Relaxed structures from a DFT study of CoSi2 (Fm-3m); fluorite-type structure, in hydrostatic tension

They can include metastable forms, forms that only their symmetry keeps from distorting, and reference structures, such as a clean host or a free molecule. Many lattices were held, and may come from another functional.

The crystal (CoSi2), relaxed in r2SCAN with its hydrostatic tensile strain held at 0.8%:
{"group": "Fm-3m", "cell": {"a": 5.355}, "sites": [["Co", "4a", 0, 0, 0], ["Si", "8c", 0.25, 0.25, 0.25]]}

The crystal (CoSi2), relaxed in r2SCAN with its hydrostatic tensile strain held at 2%:
{"group": "Fm-3m", "cell": {"a": 5.419}, "sites": [["Co", "4a", 0, 0, 0], ["Si", "8c", 0.25, 0.25, 0.25]]}

The crystal (CoSi2), relaxed in r2SCAN with its hydrostatic tensile strain held at 4%:
{"group": "Fm-3m", "cell": {"a": 5.525}, "sites": [["Co", "4a", 0, 0, 0], ["Si", "8c", 0.25, 0.25, 0.25]]}

The crystal (CoSi2), relaxed in r2SCAN with its hydrostatic tensile strain held at 6%:
{"group": "Fm-3m", "cell": {"a": 5.632}, "sites": [["Co", "4a", 0, 0, 0], ["Si", "8c", 0.25, 0.25, 0.25]]}

The crystal (CoSi2), relaxed in r2SCAN with its hydrostatic tensile strain held at 8%:
{"group": "Fm-3m", "cell": {"a": 5.738}, "sites": [["Co", "4a", 0, 0, 0], ["Si", "8c", 0.25, 0.25, 0.25]]}

The crystal (CoSi2), relaxed in r2SCAN with its hydrostatic tensile strain held at 10%:
{"group": "Fm-3m", "cell": {"a": 5.844}, "sites": [["Co", "4a", 0, 0, 0], ["Si", "8c", 0.25, 0.25, 0.25]]}

The crystal (CoSi2), relaxed in r2SCAN with its hydrostatic tensile strain held at 12%:
{"group": "Fm-3m", "cell": {"a": 5.95}, "sites": [["Co", "4a", 0, 0, 0], ["Si", "8c", 0.25, 0.25, 0.25]]}

The crystal (CoSi2), relaxed in r2SCAN with its hydrostatic tensile strain held at 14%:
{"group": "Fm-3m", "cell": {"a": 6.057}, "sites": [["Co", "4a", 0, 0, 0], ["Si", "8c", 0.25, 0.25, 0.25]]}

The crystal (CoSi2), relaxed in r2SCAN with its hydrostatic tensile strain held at 16%:
{"group": "Fm-3m", "cell": {"a": 6.163}, "sites": [["Co", "4a", 0, 0, 0], ["Si", "8c", 0.25, 0.25, 0.25]]}

The crystal (CoSi2), relaxed in r2SCAN with its hydrostatic tensile strain held at 18%:
{"group": "Fm-3m", "cell": {"a": 6.269}, "sites": [["Co", "4a", 0, 0, 0], ["Si", "8c", 0.25, 0.25, 0.25]]}

The crystal (CoSi2), relaxed in PBEsol with its hydrostatic tensile strain held at 0.8%:
{"group": "Fm-3m", "cell": {"a": 5.357}, "sites": [["Co", "4a", 0, 0, 0], ["Si", "8c", 0.25, 0.25, 0.25]]}

The crystal (CoSi2), relaxed in PBEsol with its hydrostatic tensile strain held at 2%:
{"group": "Fm-3m", "cell": {"a": 5.421}, "sites": [["Co", "4a", 0, 0, 0], ["Si", "8c", 0.25, 0.25, 0.25]]}

The crystal (CoSi2), relaxed in PBEsol with its hydrostatic tensile strain held at 4%:
{"group": "Fm-3m", "cell": {"a": 5.527}, "sites": [["Co", "4a", 0, 0, 0], ["Si", "8c", 0.25, 0.25, 0.25]]}

The crystal (CoSi2), relaxed in PBEsol with its hydrostatic tensile strain held at 6%:
{"group": "Fm-3m", "cell": {"a": 5.634}, "sites": [["Co", "4a", 0, 0, 0], ["Si", "8c", 0.25, 0.25, 0.25]]}

The crystal (CoSi2), relaxed in PBEsol with its hydrostatic tensile strain held at 8%:
{"group": "Fm-3m", "cell": {"a": 5.74}, "sites": [["Co", "4a", 0, 0, 0], ["Si", "8c", 0.25, 0.25, 0.25]]}

The crystal (CoSi2), relaxed in PBEsol with its hydrostatic tensile strain held at 10%:
{"group": "Fm-3m", "cell": {"a": 5.846}, "sites": [["Co", "4a", 0, 0, 0], ["Si", "8c", 0.25, 0.25, 0.25]]}

The crystal (CoSi2), relaxed in PBEsol with its hydrostatic tensile strain held at 12%:
{"group": "Fm-3m", "cell": {"a": 5.953}, "sites": [["Co", "4a", 0, 0, 0], ["Si", "8c", 0.25, 0.25, 0.25]]}

The crystal (CoSi2), relaxed in PBEsol with its hydrostatic tensile strain held at 14%:
{"group": "Fm-3m", "cell": {"a": 6.059}, "sites": [["Co", "4a", 0, 0, 0], ["Si", "8c", 0.25, 0.25, 0.25]]}

The crystal (CoSi2), relaxed in PBEsol with its hydrostatic tensile strain held at 16%:
{"group": "Fm-3m", "cell": {"a": 6.165}, "sites": [["Co", "4a", 0, 0, 0], ["Si", "8c", 0.25, 0.25, 0.25]]}

The crystal (CoSi2), relaxed in PBEsol with its hydrostatic tensile strain held at 18%:
{"group": "Fm-3m", "cell": {"a": 6.272}, "sites": [["Co", "4a", 0, 0, 0], ["Si", "8c", 0.25, 0.25, 0.25]]}

The crystal (CoSi2), relaxed in PBEsol with its hydrostatic tensile strain held at 20%:
{"group": "Fm-3m", "cell": {"a": 6.378}, "sites": [["Co", "4a", 0, 0, 0], ["Si", "8c", 0.25, 0.25, 0.25]]}

The crystal (CoSi2), relaxed in RPBE with its hydrostatic tensile strain held at 0.8%:
{"group": "Fm-3m", "cell": {"a": 5.429}, "sites": [["Co", "4a", 0, 0, 0], ["Si", "8c", 0.25, 0.25, 0.25]]}

The crystal (CoSi2), relaxed in RPBE with its hydrostatic tensile strain held at 2%:
{"group": "Fm-3m", "cell": {"a": 5.494}, "sites": [["Co", "4a", 0, 0, 0], ["Si", "8c", 0.25, 0.25, 0.25]]}

The crystal (CoSi2), relaxed in RPBE with its hydrostatic tensile strain held at 4%:
{"group": "Fm-3m", "cell": {"a": 5.601}, "sites": [["Co", "4a", 0, 0, 0], ["Si", "8c", 0.25, 0.25, 0.25]]}

The crystal (CoSi2), relaxed in RPBE with its hydrostatic tensile strain held at 6%:
{"group": "Fm-3m", "cell": {"a": 5.709}, "sites": [["Co", "4a", 0, 0, 0], ["Si", "8c", 0.25, 0.25, 0.25]]}

The crystal (CoSi2), relaxed in RPBE with its hydrostatic tensile strain held at 8%:
{"group": "Fm-3m", "cell": {"a": 5.817}, "sites": [["Co", "4a", 0, 0, 0], ["Si", "8c", 0.25, 0.25, 0.25]]}

The crystal (CoSi2), relaxed in RPBE with its hydrostatic tensile strain held at 10%:
{"group": "Fm-3m", "cell": {"a": 5.925}, "sites": [["Co", "4a", 0, 0, 0], ["Si", "8c", 0.25, 0.25, 0.25]]}

The crystal (CoSi2), relaxed in RPBE with its hydrostatic tensile strain held at 12%:
{"group": "Fm-3m", "cell": {"a": 6.032}, "sites": [["Co", "4a", 0, 0, 0], ["Si", "8c", 0.25, 0.25, 0.25]]}

The crystal (CoSi2), relaxed in RPBE with its hydrostatic tensile strain held at 14%:
{"group": "Fm-3m", "cell": {"a": 6.14}, "sites": [["Co", "4a", 0, 0, 0], ["Si", "8c", 0.25, 0.25, 0.25]]}

The crystal (CoSi2), relaxed in RPBE with its hydrostatic tensile strain held at 16%:
{"group": "Fm-3m", "cell": {"a": 6.248}, "sites": [["Co", "4a", 0, 0, 0], ["Si", "8c", 0.25, 0.25, 0.25]]}

The crystal (CoSi2), relaxed in RPBE with its hydrostatic tensile strain held at 18%:
{"group": "Fm-3m", "cell": {"a": 6.355}, "sites": [["Co", "4a", 0, 0, 0], ["Si", "8c", 0.25, 0.25, 0.25]]}
